Relaxed surfaces of NdTaO4 (C2/c)

Miller indices refer to the conventional cell with roughly a = 7.2 Å, b = 11.3 Å, c = 5.2 Å, beta = 130.2°. A slab's termination, or an adsorbate's site, needn't be the most stable one. Unless it was free, the lattice is the bulk crystal's, which may come from another functional.

A (010) slab (4 Nd, 16 O and 4 Ta atoms), relaxed in r2SCAN:
24
Lattice="5.1347 0 0 -0.5199 5.494 0 0 0 25.8261" pbc="T T F"
O 4.762 1.111 7.766
O 2.421 4.383 7.766
Nd 1.024 2.747 8.66
Ta 3.851 0 8.897
O 2.525 1.233 9.655
O 4.657 4.261 9.655
O 0.039 1.326 10.48
O 2.009 4.168 10.48
Ta 1.284 0 11.179
Nd 3.591 2.747 11.585
O 2.446 0.824 12.378
O -0.399 4.67 12.378
O -0.139 1.923 13.448
O 2.186 3.571 13.448
Nd 3.851 0 14.241
Ta 1.024 2.747 14.647
O 2.269 1.421 15.346
O -0.221 4.073 15.346
O 4.917 1.514 16.171
O 2.265 3.98 16.171
Ta 3.591 2.747 16.929
Nd 1.284 0 17.166
O 2.681 1.636 18.06
O 4.502 3.858 18.06

A (11-1) slab (6 Nd, 24 O and 6 Ta atoms), relaxed in r2SCAN:
36
Lattice="5.5185 0 0 -2.5174 6.202 0 0 0 28.8596" pbc="T T F"
O 3.757 1.004 7.724
Nd 2.771 5.457 8.121
O 2.005 3.319 8.206
O -0.865 4.172 8.826
Ta 2.693 1.805 9.001
O 1.235 0.64 9.382
O 1.487 5.656 9.948
Ta 0.015 4.518 10.377
O 3.547 2.183 10.641
O 0.808 2.975 11.034
Nd -0.184 0.824 11.531
O -1.309 4.975 11.667
Nd 2.608 3.292 12.645
O 1.313 5.38 12.554
O 1.664 1.077 13.093
O 4.429 1.95 13.472
Ta -0.119 5.705 13.759
O -1.531 4.538 14.326
O 1.048 3.653 14.534
Ta -0.365 2.485 15.1
O 3.123 0.039 15.387
O 0.37 0.911 15.767
Nd 2.427 4.899 16.215
O 3.722 2.811 16.306
O 0.825 3.215 17.192
Nd 2.218 1.165 17.328
O -1.292 5.215 17.825
O 1.488 6.008 18.218
Ta -0.498 3.673 18.482
O 3.548 2.535 18.912
O 0.799 1.349 19.477
Ta 4.859 0.183 19.859
O 0.381 4.019 20.034
Nd 2.263 2.734 20.739
O 3.029 4.872 20.654
O 3.795 0.985 21.136

A (22-1) slab (8 Nd, 32 O and 8 Ta atoms), relaxed in r2SCAN:
48
Lattice="6.6935 0 0 0.3054 7.8782 0 0 0 27.9249" pbc="T T F"
O 4.207 6.966 7.714
O 2.38 4.344 8.674
O 6.806 6.462 8.862
O 6.543 3.031 8.976
Ta 0.726 4.712 9.352
Ta 4.586 6.819 9.407
Nd 4.174 2.979 9.475
Nd 0.704 0.745 9.551
O 5.032 0.687 9.918
O 4.996 4.986 10.089
O 2.837 7.201 10.121
O 2.219 2.35 10.725
O 0.999 4.976 11.169
O 0.303 0.357 11.75
O 4.704 2.534 11.792
O 4.817 6.847 12.122
Ta 5.23 0.715 12.316
Nd 2.38 6.604 12.392
Nd 5.72 4.661 12.509
Ta 2.469 2.673 12.564
O 3.247 4.4 12.953
O 3.018 0.896 13.068
O 0.721 2.947 13.12
O 0.472 6.15 13.808
O 5.529 0.989 14.117
O 5.28 4.192 14.805
O 2.983 6.242 14.857
O 2.754 2.738 14.972
Nd 0.281 2.477 15.416
Ta 3.532 4.466 15.361
Nd 3.621 0.534 15.533
Ta 0.771 6.423 15.609
O 1.184 0.291 15.803
O 1.297 4.604 16.132
O 5.698 6.781 16.175
O 5.003 2.162 16.756
O 3.782 4.789 17.2
O 1.005 2.152 17.836
O 3.47 7.816 17.804
O 0.97 6.451 18.007
Nd 5.298 6.393 18.374
Ta 1.415 0.319 18.518
Nd 1.827 4.159 18.45
Ta 5.275 2.426 18.573
O 6.152 4.108 18.949
O 5.889 0.676 19.063
O 3.621 2.795 19.251
O 1.794 0.172 20.211

A (110) slab (6 Nd, 24 O and 6 Ta atoms), relaxed in r2SCAN:
36
Lattice="5.1347 0 0 2.3074 6.2832 0 0 0 29.0423" pbc="T T F"
O 0.604 0.715 7.64
Nd 4.22 2.558 8.029
O 5.123 4.763 8.322
O 2.616 4.236 8.601
Ta 3.824 6.065 8.933
O 2.815 1.185 9.215
O 5.332 2.638 9.924
Ta 6.463 4.18 10.043
O 2.639 6.017 10.481
O 5.259 5.353 10.977
O 2.468 3.379 11.299
Nd 3.828 1.339 11.42
Nd 3.602 4.953 12.69
O 4.992 2.934 12.783
O 2.232 0.963 13.202
O 4.806 0.312 13.499
Ta 1.02 2.221 14.037
O 2.181 3.657 14.247
O 4.742 5.028 14.795
Ta 3.595 0.181 15.005
O 4.944 2.09 15.543
O 2.382 1.438 15.841
O 7.065 5.751 16.259
Nd 3.321 3.733 16.353
Nd 0.787 1.063 17.622
O 4.454 5.306 17.743
O 1.663 3.332 18.065
O 4.283 2.668 18.561
Ta 5.594 4.505 19
O 6.725 6.047 19.118
O 1.8 1.217 19.828
Ta 3.098 2.62 20.109
O 4.306 4.45 20.442
O 1.799 3.923 20.72
Nd 2.702 6.127 21.013
O 4.011 1.687 21.403

A (021) slab (8 Nd, 32 O and 8 Ta atoms), relaxed in r2SCAN:
48
Lattice="6.89 0 0 -0.2967 7.1688 0 0 0 27.5516" pbc="T T F"
O 3.645 3.865 7.867
O 3.624 0.729 8.096
O 1.067 1.902 8.202
O 0.529 6.238 8.397
Ta 4.552 2.461 8.863
Nd 1.468 4.061 8.925
Ta 1.887 0.503 8.991
Nd 4.949 5.968 8.967
O 5.942 3.757 9.105
O 5.593 1.013 9.756
O 2.781 5.932 10.013
O 3.158 2.612 10.061
O 1.479 0.666 10.892
O 1.108 4.235 11.297
O 5.517 5.697 11.272
Ta 2.33 6.15 11.917
Nd 6.186 0.782 12.048
O 5.221 2.969 11.982
Nd 2.773 2.545 12.331
Ta 6.356 4.39 12.315
O 3.773 0.373 12.365
O 3.187 4.816 12.916
O 0.715 6.293 12.978
O 0.618 2.561 13.345
O 5.975 4.608 14.206
O 5.878 0.876 14.573
O 3.407 2.353 14.636
Ta 0.238 2.779 15.236
Nd 3.82 4.624 15.221
O 2.82 6.796 15.187
Nd 0.408 6.387 15.504
Ta 4.263 1.019 15.635
O 1.373 4.2 15.569
O 1.077 1.472 16.279
O 5.486 2.934 16.255
O 5.114 6.503 16.66
O 3.812 1.237 17.538
O 3.435 4.557 17.491
O 1 6.156 17.796
O 0.651 3.412 18.446
Nd 1.644 1.201 18.585
Nd 5.126 3.107 18.627
Ta 4.706 6.666 18.56
Ta 2.041 4.708 18.689
O 6.065 0.931 19.155
O 5.527 5.267 19.35
O 2.969 6.44 19.456
O 2.948 3.304 19.685

A (131) slab (10 Nd, 40 O and 10 Ta atoms), relaxed in r2SCAN:
60
Lattice="6.89 0 0 1.8103 11.0436 0 0 0 26.1201" pbc="T T F"
O 0.651 0.858 7.679
O 3.698 2.468 7.884
Nd 5.284 0.669 8.308
O 1.2 3.505 8.351
Ta 1.86 1.831 8.645
O 3.589 5.551 8.597
O 3.111 0.098 9.111
Ta 4.459 3.909 9.112
O 5.923 5.035 9.631
O 5.583 2.312 9.688
Nd 1.404 5.332 9.697
O 7.387 7.611 9.783
O 3.262 8.99 9.862
Nd 4.867 7.093 10.169
O 7.687 10.432 10.166
O 3.202 3.755 10.423
O 1.447 1.539 10.513
Ta 1.588 8.818 10.722
Ta 4.438 10.617 10.927
O 2.721 6.745 11.247
O 5.363 9.059 11.447
O 3.773 0.769 11.813
Nd 6.191 1.249 11.755
O 1.082 4.724 12.006
O 2.855 10.497 12.043
O 5.211 3.355 12.319
O 5.5 6.205 12.334
Nd 2.764 2.816 12.494
O 8.074 8.483 12.588
Ta 6.319 4.652 13
Ta 2.381 6.391 13.12
O 0.626 2.56 13.532
Nd 5.937 8.227 13.626
O 3.201 4.838 13.786
O 3.49 7.688 13.801
O 5.846 0.546 14.077
O 7.619 6.32 14.114
O 4.927 10.275 14.307
Nd 2.51 9.795 14.365
O 3.337 1.985 14.673
O 5.979 4.299 14.873
Ta 4.262 0.426 15.194
Ta 7.112 2.226 15.398
O 7.253 9.505 15.607
O 5.498 7.288 15.697
O 1.013 0.611 15.954
Nd 3.833 3.95 15.952
O 5.438 2.053 16.258
O 1.313 3.433 16.337
Nd 7.296 5.712 16.423
O 3.117 8.732 16.432
O 2.777 6.008 16.489
Ta 4.241 7.135 17.008
O 5.589 10.946 17.009
O 5.111 5.493 17.523
Ta 6.84 9.212 17.475
O 7.501 7.539 17.769
Nd 3.416 10.375 17.812
O 5.002 8.576 18.236
O 8.049 10.185 18.441

A (011) slab (12 Nd, 48 O and 12 Ta atoms), relaxed in r2SCAN:
72
Lattice="7.175 0 0 -3.3026 11.9661 0 0 0 27.0002" pbc="T T F"
O 1.759 2.853 7.721
O 1.154 5.575 7.753
O 4.182 4.333 8.17
Nd -0.959 5.415 8.541
O 6.576 0.749 8.582
Ta 2.377 4.527 8.688
O 2.753 0.583 8.96
Ta 0.906 1.814 9.093
O 5.043 7.193 9.236
Nd 4.63 2.163 9.317
O -0.353 3.262 9.36
O -1.96 10.149 9.804
O 2.401 3.075 10.081
O 0.869 9.985 10.089
O 2.391 5.699 10.232
Nd 3.081 10.909 10.253
Ta -0.57 11.19 10.326
O 0.897 0.729 10.75
O -0.529 5.864 10.825
O 4.629 0.605 11.01
Ta 4.784 7.495 11.033
O 3.272 8.587 11.038
Nd 1.165 7.651 11.267
O 4.913 3.522 11.361
O -0.986 8.42 11.823
Ta -0.902 4.512 12.142
O 0.517 3.344 12.22
Nd 2.729 4.241 12.151
O 4.406 6.088 12.306
O -0.646 11.368 12.285
O 2.935 11.233 12.607
Ta 4.378 0.719 12.935
O 1.186 5.964 12.981
Nd 0.797 1.065 13.059
O 3.023 1.977 13.085
O 1.429 8.91 13.326
O 5.746 1.764 13.674
O 4.152 8.698 13.916
Nd -0.797 9.61 13.941
O -1.186 4.71 14.019
Ta 2.797 9.956 14.065
O 0.938 11.408 14.394
O 2.769 4.586 14.694
O -2.657 11.273 14.715
Nd 4.446 6.433 14.85
O -0.517 7.33 14.78
Ta 0.902 6.162 14.858
O 0.986 2.255 15.177
O 2.262 7.152 15.64
Nd 6.01 3.023 15.733
O 3.903 2.087 15.963
Ta 2.391 3.18 15.967
O 2.546 10.069 15.99
O 0.529 4.81 16.175
O -0.897 9.946 16.25
Ta -2.732 11.45 16.675
Nd 0.792 11.731 16.747
O 4.784 4.975 16.768
O 6.306 0.689 16.911
O 4.774 7.599 16.919
O 1.96 0.525 17.196
O 0.353 7.412 17.64
Nd 2.545 8.511 17.684
O 2.132 3.482 17.764
Ta -0.906 8.86 17.907
O -2.753 10.091 18.04
Ta 4.798 6.147 18.312
O 0.599 9.925 18.419
Nd 0.959 5.26 18.459
O 2.993 6.341 18.83
O -1.154 5.099 19.247
O -1.759 7.822 19.28

A (21-1) slab (14 Nd, 56 O and 14 Ta atoms), relaxed in r2SCAN with the first 32 atoms held:
84
Lattice="7.8841 0 0 3.6827 11.8547 0 0 0 27.3935" pbc="T T F"
Ta 8.286 6.745 11.478
O 4.597 11.407 11.465
Nd 4.344 6.399 11.587
O 2.756 4.53 11.766
O 7.774 11.645 12.217
Nd 6.185 9.776 12.395
O 5.932 4.768 12.517
Ta 10.128 9.43 12.504
O 4.02 8.674 12.661
O 8.351 8.722 12.811
O 6.121 2.065 12.877
O 2.567 2.113 13.027
Ta 4.344 1.358 13.183
O 8.539 6.019 13.171
Nd 0.402 1.011 13.293
O 10.381 10.997 13.471
O 3.832 6.257 13.922
Nd 2.243 4.388 14.1
Ta 6.185 4.042 14.21
O 5.673 11.235 14.223
O 7.962 3.287 14.367
O 4.409 3.335 14.517
O 5.862 8.533 14.582
O 10.192 8.58 14.732
O 4.597 0.632 14.876
Ta 4.085 7.825 14.889
Nd 8.027 7.479 14.999
O 6.438 5.61 15.177
O 7.774 0.87 15.628
Nd 9.868 10.856 15.806
O 9.615 5.848 15.928
Ta 5.926 10.51 15.916
O 5.977 8.106 7.456
O 6.619 5.493 7.583
O 3.237 6.488 7.691
O 8.424 10.132 8.009
Nd 8.837 5.492 8.203
Ta 5.051 6.375 8.282
Ta 7.149 8.962 8.637
O 4.03 10.738 8.697
Nd 2.76 8.829 9.038
O 2.162 3.78 9.062
O 8.389 7.63 9.138
O 2.308 1.055 9.485
O 6.722 1.154 9.65
O 4.715 7.739 9.612
O 4.99 5.101 9.689
Ta 0.587 0.315 9.82
Nd 4.563 0.041 9.905
O 6.713 10.026 10.09
O 8.034 5.235 10.373
Ta 2.447 2.999 10.697
Nd 6.403 3.351 10.692
O 9.875 10.194 10.786
O 4.259 2.243 10.892
O 8.563 2.358 11.147
O 10.062 7.521 11.129
O 6.559 7.441 11.537
O 7.653 9.814 15.857
O 1.966 3.042 16.247
O 4.151 9.734 16.264
O 6.271 3.157 16.502
O 4.337 7.061 16.607
Nd 4.127 2.049 16.702
Ta 8.082 2.401 16.696
O 2.495 0.165 17.021
O 7.5 7.228 17.303
Nd 5.967 5.359 17.489
Ta 2.059 5.084 17.573
O 5.54 0.299 17.705
O 3.807 4.246 17.744
O 9.498 9.515 17.781
O 8.222 4.345 17.909
O 8.368 1.62 18.331
O 5.824 9.625 18.255
Nd 3.568 8.425 18.355
O 2.299 6.517 18.696
Ta 7.063 8.293 18.757
Ta 9.161 10.88 19.111
Nd 5.375 11.762 19.19
O 5.788 7.123 19.384
O 10.976 10.767 19.702
O 7.593 11.761 19.811
O 8.235 9.149 19.937
